Relaxed structures from a DFT study of Hf(NMe2)4 adsorbed on β-Si3N4(0001) with 6.0 OH and 6.0 NH per nm²

They can include metastable forms and reference structures, such as a clean host or a free molecule. Learned potentials proposed many of the starting structures, and made any amorphous part.

A slab (C8H60HfN64O9Si45), relaxed in r2SCAN+rVV10 with the first 60 atoms held:
187
Lattice="13.1581 0 0 -6.5791 11.3953 0 0 0 32" pbc="T T F"
H 10.907 0.976 5
H 6.859 1.361 5
H 1.971 1.461 5
H 4.328 4.775 5
H 0.28 5.159 5
H 8.55 5.26 5
H -2.251 8.573 5
H 6.859 8.957 5
H 1.971 9.058 5
H 4.546 1.866 5.36
H -0.657 2.727 5.36
H 9.268 3.005 5.359
H -2.033 5.664 5.36
H 5.922 6.525 5.36
H 2.689 6.803 5.359
H 4.546 9.463 5.36
H -0.657 10.323 5.36
H -3.89 10.602 5.359
N 8.772 0 6.197
Si 10.487 0.212 6.197
Si 7.731 1.379 6.197
Si 1.52 2.207 6.197
N -0.203 2.392 6.197
N 4.609 2.426 6.197
N 8.752 2.779 6.197
N 2.193 3.798 6.197
Si 3.908 4.011 6.197
Si 1.152 5.177 6.197
Si 8.099 6.006 6.197
N -1.97 6.225 6.197
N 6.376 6.191 6.197
N 2.173 6.577 6.197
N -4.386 7.597 6.197
Si -2.672 7.809 6.197
Si 7.731 8.975 6.197
Si 1.52 9.804 6.197
N -0.203 9.989 6.197
N 4.609 10.023 6.197
N -4.406 10.375 6.197
N 4.386 0 7.649
N 10.985 1.02 7.649
N 1.97 1.372 7.649
N 6.782 1.406 7.649
Si 5.059 1.591 7.649
Si -1.152 2.42 7.649
Si 9.251 3.586 7.649
N -2.193 3.799 7.649
N 4.406 4.818 7.649
N 0.203 5.205 7.649
N 8.549 5.171 7.649
Si -1.52 5.389 7.649
Si 5.427 6.218 7.649
Si 2.672 7.384 7.649
N 4.386 7.597 7.649
N -2.173 8.617 7.649
N 1.97 8.969 7.649
N 6.782 9.003 7.649
Si 5.059 9.188 7.649
Si -1.152 10.017 7.649
Si -3.908 11.183 7.649
N 8.766 -0.001 9.117
Si 10.488 0.206 9.111
Si 7.739 1.391 9.096
Si 1.508 2.209 9.099
N -0.217 2.399 9.102
N 4.617 2.41 9.099
N 8.759 2.792 9.097
N 2.194 3.801 9.121
Si 3.913 3.996 9.098
Si 1.158 5.187 9.102
Si 8.083 6.005 9.099
N -1.964 6.206 9.102
N 6.358 6.196 9.099
N 2.185 6.588 9.096
N -4.387 7.596 9.127
Si -2.664 7.792 9.098
Si 7.74 8.989 9.095
Si 1.506 9.807 9.097
N -0.222 9.988 9.101
N 4.609 10.009 9.097
N -4.39 10.388 9.1
N 1.988 1.394 10.544
N 6.801 1.434 10.549
N 1.942 8.969 10.548
N 6.797 9.034 10.545
N 10.973 0.997 10.561
Si 5.08 1.586 10.56
Si -1.165 2.391 10.57
Si 9.248 3.598 10.56
N 10.96 3.793 10.638
N 4.419 4.79 10.552
N 0.219 5.223 10.558
N 8.512 5.169 10.554
Si -1.502 5.37 10.562
Si 5.41 6.206 10.557
Si 2.667 7.4 10.555
N -2.164 8.585 10.555
Si 5.07 9.193 10.559
Si -1.162 9.995 10.563
Si -3.906 11.21 10.556
N 4.386 7.601 10.653
N -2.185 11.391 10.664
N -0.167 2.376 11.945
Si 7.745 1.354 12.009
Si 1.509 2.216 12.016
N 4.564 2.438 11.973
N 8.777 2.732 11.983
Si 3.883 4.017 12.016
Si 1.143 5.155 12.032
Si 8.105 6.013 12.016
N -2.022 6.229 11.969
N 6.402 6.231 11.968
N 2.198 6.52 11.955
Si -2.69 7.807 12.017
Si 7.733 8.96 12.003
Si 1.54 9.819 12.009
N -0.17 10.01 11.975
N 4.564 10.03 11.985
N -4.388 10.332 11.968
Si 10.507 0.259 12.089
N 2.197 11.389 12.147
N 2.187 3.793 12.164
N 8.766 7.597 12.164
H 4.068 1.814 12.611
H 9.589 2.572 12.59
H -2.482 5.601 12.629
H 2.973 6.423 12.609
H 6.103 6.963 12.612
H 4.027 9.403 12.585
H -3.601 10.216 12.607
H -0.464 10.749 12.613
H -0.73 2.088 12.759
H 5.931 9.535 13.031
H 5.986 1.956 13.149
H 8.491 4.197 13.144
H 1.872 0.407 13.161
H 5.275 5.211 13.195
H -0.559 5.831 13.206
H 1.881 8.01 13.186
H -1.306 9.01 13.194
O 10.989 1.1 13.342
O 6.728 1.339 13.293
O 2.016 1.359 13.321
O 4.367 4.882 13.317
O 8.598 5.155 13.313
O -2.213 8.675 13.319
O 2.051 8.962 13.312
O 6.702 8.965 13.274
O 0.209 5.255 13.359
H -2.003 3.912 14.086
H 11.562 0.316 14.632
H 9.215 1.532 14.971
H 0.327 3.319 14.977
C -2.263 4.094 15.137
H 4.942 9.261 15.096
H 7.033 10.339 15.066
H 9.822 3.949 15.261
H 0.6 0.672 15.43
H -2.041 5.145 15.364
H 7.894 0.516 15.53
H 3.453 10.162 15.456
N 5.218 11.307 15.594
H 7.777 2.275 15.702
C 4.498 10.027 15.737
C 6.683 11.141 15.719
C 8.464 1.422 15.769
N -1.528 3.199 16.004
C -0.088 3.416 15.985
H 0.172 4.416 16.354
H 0.42 2.688 16.633
H 4.552 9.671 16.769
H -6.213 10.896 16.751
Hf 11.078 1.534 16.934
N 9.099 1.327 17.078
H 7.602 0.155 17.99
C 8.153 1.093 18.143
H 7.411 1.9 18.198
N 11.966 1.28 18.725
H 4.144 10.971 18.827
H 0.125 2.891 18.957
H 8.662 1.04 19.107
C 11.504 0.083 19.409
C -0.178 1.982 19.478
H 0.715 1.36 19.632
H 5.738 10.755 19.565
H 11.07 0.315 20.391
H -0.549 2.272 20.47

A slab (C8H60HfN64O9Si45), relaxed in r2SCAN+rVV10 with the first 60 atoms held:
187
Lattice="13.1581 0 0 -6.5791 11.3953 0 0 0 32" pbc="T T F"
H 10.907 0.976 5
H 6.859 1.361 5
H 1.971 1.461 5
H 4.328 4.775 5
H 0.28 5.159 5
H 8.55 5.26 5
H -2.251 8.573 5
H 6.859 8.957 5
H 1.971 9.058 5
H 4.546 1.866 5.36
H -0.657 2.727 5.36
H 9.268 3.005 5.359
H -2.033 5.664 5.36
H 5.922 6.525 5.36
H 2.689 6.803 5.359
H 4.546 9.463 5.36
H -0.657 10.323 5.36
H -3.89 10.602 5.359
N 8.772 0 6.197
Si 10.487 0.212 6.197
Si 7.731 1.379 6.197
Si 1.52 2.207 6.197
N -0.203 2.392 6.197
N 4.609 2.426 6.197
N 8.752 2.779 6.197
N 2.193 3.798 6.197
Si 3.908 4.011 6.197
Si 1.152 5.177 6.197
Si 8.099 6.006 6.197
N -1.97 6.225 6.197
N 6.376 6.191 6.197
N 2.173 6.577 6.197
N -4.386 7.597 6.197
Si -2.672 7.809 6.197
Si 7.731 8.975 6.197
Si 1.52 9.804 6.197
N -0.203 9.989 6.197
N 4.609 10.023 6.197
N -4.406 10.375 6.197
N 4.386 0 7.649
N 10.985 1.02 7.649
N 1.97 1.372 7.649
N 6.782 1.406 7.649
Si 5.059 1.591 7.649
Si -1.152 2.42 7.649
Si 9.251 3.586 7.649
N -2.193 3.799 7.649
N 4.406 4.818 7.649
N 0.203 5.205 7.649
N 8.549 5.171 7.649
Si -1.52 5.389 7.649
Si 5.427 6.218 7.649
Si 2.672 7.384 7.649
N 4.386 7.597 7.649
N -2.173 8.617 7.649
N 1.97 8.969 7.649
N 6.782 9.003 7.649
Si 5.059 9.188 7.649
Si -1.152 10.017 7.649
Si -3.908 11.183 7.649
N 8.772 0.001 9.126
Si 10.494 0.2 9.099
Si 7.739 1.392 9.098
Si 1.512 2.207 9.116
N -0.216 2.395 9.1
N 4.619 2.411 9.102
N 8.77 2.79 9.098
N 2.195 3.8 9.119
Si 3.913 3.995 9.1
Si 1.161 5.186 9.095
Si 8.082 6.007 9.098
N -1.965 6.212 9.095
N 6.355 6.185 9.101
N 2.183 6.59 9.097
N -4.386 7.595 9.12
Si -2.666 7.799 9.101
Si 7.739 8.983 9.092
Si 1.501 9.806 9.098
N -0.223 9.992 9.103
N 4.607 10.003 9.096
N -4.395 10.385 9.1
N 0.221 5.231 10.543
N 8.52 5.173 10.55
N 6.784 8.976 10.529
Si 5.073 9.163 10.543
N 4.385 0.008 10.645
N 11.01 0.987 10.553
N 1.95 1.389 10.576
N 6.805 1.437 10.555
Si 5.077 1.589 10.569
Si -1.153 2.408 10.563
Si 9.258 3.611 10.552
N -2.183 3.802 10.649
N 4.41 4.782 10.559
Si -1.499 5.392 10.555
Si 5.409 6.191 10.563
Si 2.659 7.399 10.559
N -2.172 8.598 10.557
N 1.939 8.973 10.553
Si -1.176 10.01 10.565
Si -3.922 11.206 10.565
N 4.378 7.583 10.654
N -4.439 10.329 11.926
Si 10.483 0.209 12.016
Si 7.755 1.377 12.008
N -0.179 2.43 11.988
N 4.569 2.437 11.983
N 8.799 2.734 11.957
Si 3.875 4.006 12.027
Si 1.157 5.153 12.007
Si 8.111 6.013 12.016
N -2.035 6.245 11.952
N 6.405 6.208 11.972
N 2.188 6.527 11.966
Si -2.701 7.836 12.03
Si 7.726 8.963 11.994
Si 1.527 9.82 12.016
N -0.173 10.028 11.97
N 4.553 10.008 11.962
Si 1.534 2.17 12.094
N 8.782 0.002 12.159
N 2.179 3.787 12.161
N 8.757 7.599 12.161
H 9.572 2.643 12.615
H -0.466 3.188 12.609
H -2.497 5.621 12.613
H 2.968 6.423 12.616
H 6.097 6.925 12.629
H 4.025 9.388 12.579
H -0.5 10.721 12.642
H 4.149 1.822 12.683
H -4.349 10.917 12.756
H 5.905 9.523 13.027
H 11.883 1.456 13.095
H -0.595 5.822 13.114
H 6.037 2.007 13.228
H 8.457 4.224 13.224
H 5.262 5.181 13.243
H 1.874 8.022 13.21
O 11.012 1.052 13.311
O 6.803 1.416 13.324
O 4.342 4.881 13.33
O 0.138 5.199 13.28
O 8.628 5.176 13.321
H -1.284 8.947 13.267
O 2.049 8.974 13.314
O 6.7 8.995 13.275
O 1.966 1.295 13.365
O -2.189 8.611 13.367
H -2.4 11.018 14.212
H -5.937 10.761 14.427
H 5.782 0.136 14.742
H -0.683 3.851 14.889
H -3.942 9.658 14.928
C 4.736 0.058 15.05
H -0.529 2.116 15.157
N 4.197 1.361 15.407
N -5.616 10.886 15.386
Hf 2.161 1.474 15.51
C -0.253 3.1 15.561
H 1.282 5.326 15.567
H 7.845 8.801 15.636
H 6.027 2.373 15.716
N 1.184 3.225 15.666
C -4.737 9.727 15.669
H -1.874 10.722 15.876
H 12.232 0.224 16.004
H 5.836 9.858 16.108
C 5.097 2.127 16.247
C 1.614 4.495 16.201
C 6.345 10.816 16.249
H 2.704 4.533 16.256
H 4.627 3.065 16.55
H -0.76 3.198 16.535
H -4.3 9.85 16.659
H 5.376 1.585 17.163
H 1.217 4.664 17.215
H 6.658 10.915 17.287
N 2.165 1.187 17.586
H -2.752 11.287 17.66
H 0.516 2.422 18.02
C 3.066 0.32 18.313
C 1.216 1.754 18.521
H -4.041 10.879 18.806
H 0.628 0.98 19.044
H 3.59 0.864 19.115
H 1.727 2.333 19.308

A slab (C8H60HfN64O9Si45), relaxed in r2SCAN+rVV10 with the first 60 atoms held:
187
Lattice="13.1581 0 0 -6.5791 11.3953 0 0 0 32" pbc="T T F"
H 10.907 0.976 5
H 6.859 1.361 5
H 1.971 1.461 5
H 4.328 4.775 5
H 0.28 5.159 5
H 8.55 5.26 5
H -2.251 8.573 5
H 6.859 8.957 5
H 1.971 9.058 5
H 4.546 1.866 5.36
H -0.657 2.727 5.36
H 9.268 3.005 5.359
H -2.033 5.664 5.36
H 5.922 6.525 5.36
H 2.689 6.803 5.359
H 4.546 9.463 5.36
H -0.657 10.323 5.36
H -3.89 10.602 5.359
N 8.772 0 6.197
Si 10.487 0.212 6.197
Si 7.731 1.379 6.197
Si 1.52 2.207 6.197
N -0.203 2.392 6.197
N 4.609 2.426 6.197
N 8.752 2.779 6.197
N 2.193 3.798 6.197
Si 3.908 4.011 6.197
Si 1.152 5.177 6.197
Si 8.099 6.006 6.197
N -1.97 6.225 6.197
N 6.376 6.191 6.197
N 2.173 6.577 6.197
N -4.386 7.597 6.197
Si -2.672 7.809 6.197
Si 7.731 8.975 6.197
Si 1.52 9.804 6.197
N -0.203 9.989 6.197
N 4.609 10.023 6.197
N -4.406 10.375 6.197
N 4.386 0 7.649
N 10.985 1.02 7.649
N 1.97 1.372 7.649
N 6.782 1.406 7.649
Si 5.059 1.591 7.649
Si -1.152 2.42 7.649
Si 9.251 3.586 7.649
N -2.193 3.799 7.649
N 4.406 4.818 7.649
N 0.203 5.205 7.649
N 8.549 5.171 7.649
Si -1.52 5.389 7.649
Si 5.427 6.218 7.649
Si 2.672 7.384 7.649
N 4.386 7.597 7.649
N -2.173 8.617 7.649
N 1.97 8.969 7.649
N 6.782 9.003 7.649
Si 5.059 9.188 7.649
Si -1.152 10.017 7.649
Si -3.908 11.183 7.649
N 8.768 0.001 9.12
Si 10.489 0.203 9.102
Si 7.739 1.393 9.098
Si 1.512 2.21 9.11
N -0.217 2.39 9.1
N 4.619 2.415 9.097
N 8.765 2.793 9.101
N 2.194 3.804 9.12
Si 3.913 3.999 9.095
Si 1.158 5.188 9.1
Si 8.085 6.006 9.098
N -1.964 6.208 9.1
N 6.359 6.194 9.097
N 2.183 6.59 9.098
N -4.383 7.594 9.122
Si -2.664 7.796 9.1
Si 7.737 8.982 9.094
Si 1.503 9.807 9.096
N -0.222 9.992 9.1
N 4.609 10.007 9.099
N -4.391 10.381 9.1
N 4.423 4.795 10.544
N 1.94 8.973 10.55
N 6.783 8.971 10.531
N 4.391 0.01 10.647
N 10.985 0.997 10.554
N 1.983 1.398 10.558
N 6.801 1.439 10.553
Si 5.077 1.594 10.559
Si -1.151 2.396 10.571
Si 9.251 3.603 10.565
N 0.218 5.229 10.551
N 8.521 5.174 10.553
Si -1.502 5.38 10.563
Si 5.413 6.211 10.556
Si 2.655 7.398 10.562
N -2.172 8.603 10.553
Si 5.073 9.177 10.554
Si -1.17 10.012 10.56
Si -3.915 11.206 10.561
N -2.19 3.792 10.663
N 4.375 7.595 10.664
N -0.136 2.405 11.939
N -4.454 10.357 11.94
Si 10.49 0.23 12.033
Si 7.738 1.362 12.016
N 4.573 2.449 11.98
N 8.765 2.739 11.98
Si 3.887 4.029 12.008
Si 1.145 5.142 12.02
Si 8.12 6.028 12.013
N -2.029 6.244 11.958
N 6.413 6.234 11.968
N 2.171 6.527 11.968
Si -2.688 7.834 12.023
Si 7.727 8.975 11.997
Si 1.537 9.821 12.011
N -0.17 10.024 11.971
N 4.572 10.035 11.976
N 8.777 0.003 12.14
Si 1.55 2.188 12.06
N 2.2 3.798 12.161
N -4.388 7.615 12.162
H 4.048 1.824 12.596
H 9.546 2.638 12.629
H -2.485 5.622 12.624
H 2.953 6.426 12.616
H 6.121 6.977 12.603
H 4.066 9.414 12.609
H -0.468 10.758 12.614
H -0.574 2.849 12.738
H -4.6 11.05 12.683
H 5.286 5.277 13.121
H 5.957 9.566 13.105
H 5.987 1.956 13.157
H 8.459 4.237 13.215
H -0.565 5.784 13.214
H 1.879 8.022 13.198
H -1.239 8.981 13.155
O 10.908 1.096 13.334
O 2.045 1.321 13.327
O 6.731 1.34 13.31
O 4.381 4.94 13.276
O 0.172 5.162 13.333
O 8.627 5.19 13.322
O -2.135 8.634 13.336
O 2.051 8.974 13.312
O 6.72 8.979 13.289
H 11.792 1.045 13.795
H -3.257 10.64 14.112
H 0.132 3.284 14.938
H 4.661 3.513 15.001
H -3.895 8.686 15.023
H -1.575 2.908 15.056
N -3.441 10.756 15.11
H 4.382 1.793 15.225
H -5.307 9.733 15.181
N -0.287 1.224 15.267
H -1.404 11.315 15.306
H 2.825 5.096 15.438
Hf 1.816 1.261 15.45
C -0.589 2.644 15.465
C -4.273 9.592 15.5
C 4.173 2.782 15.654
N 2.743 3.016 15.741
H -1.758 9.637 15.747
H 10.926 0.587 15.787
C -2.13 10.663 15.791
H 5.596 10.746 15.929
C 11.969 0.414 16.078
C 2.437 4.363 16.157
H 1.361 4.51 16.245
H -0.591 2.933 16.529
H 4.669 2.811 16.637
H -4.232 9.481 16.578
H -2.252 10.968 16.83
H 12.061 0.639 17.149
H 2.89 4.589 17.136
N 1.849 0.768 17.49
H -5.978 10.449 17.513
H 3.067 2.396 18.056
C -5.354 11.046 18.175
C 2.609 1.508 18.485
H -4.606 10.373 18.63
H 3.404 0.891 18.936
H 0.587 0.001 19.001
H 1.961 1.83 19.315
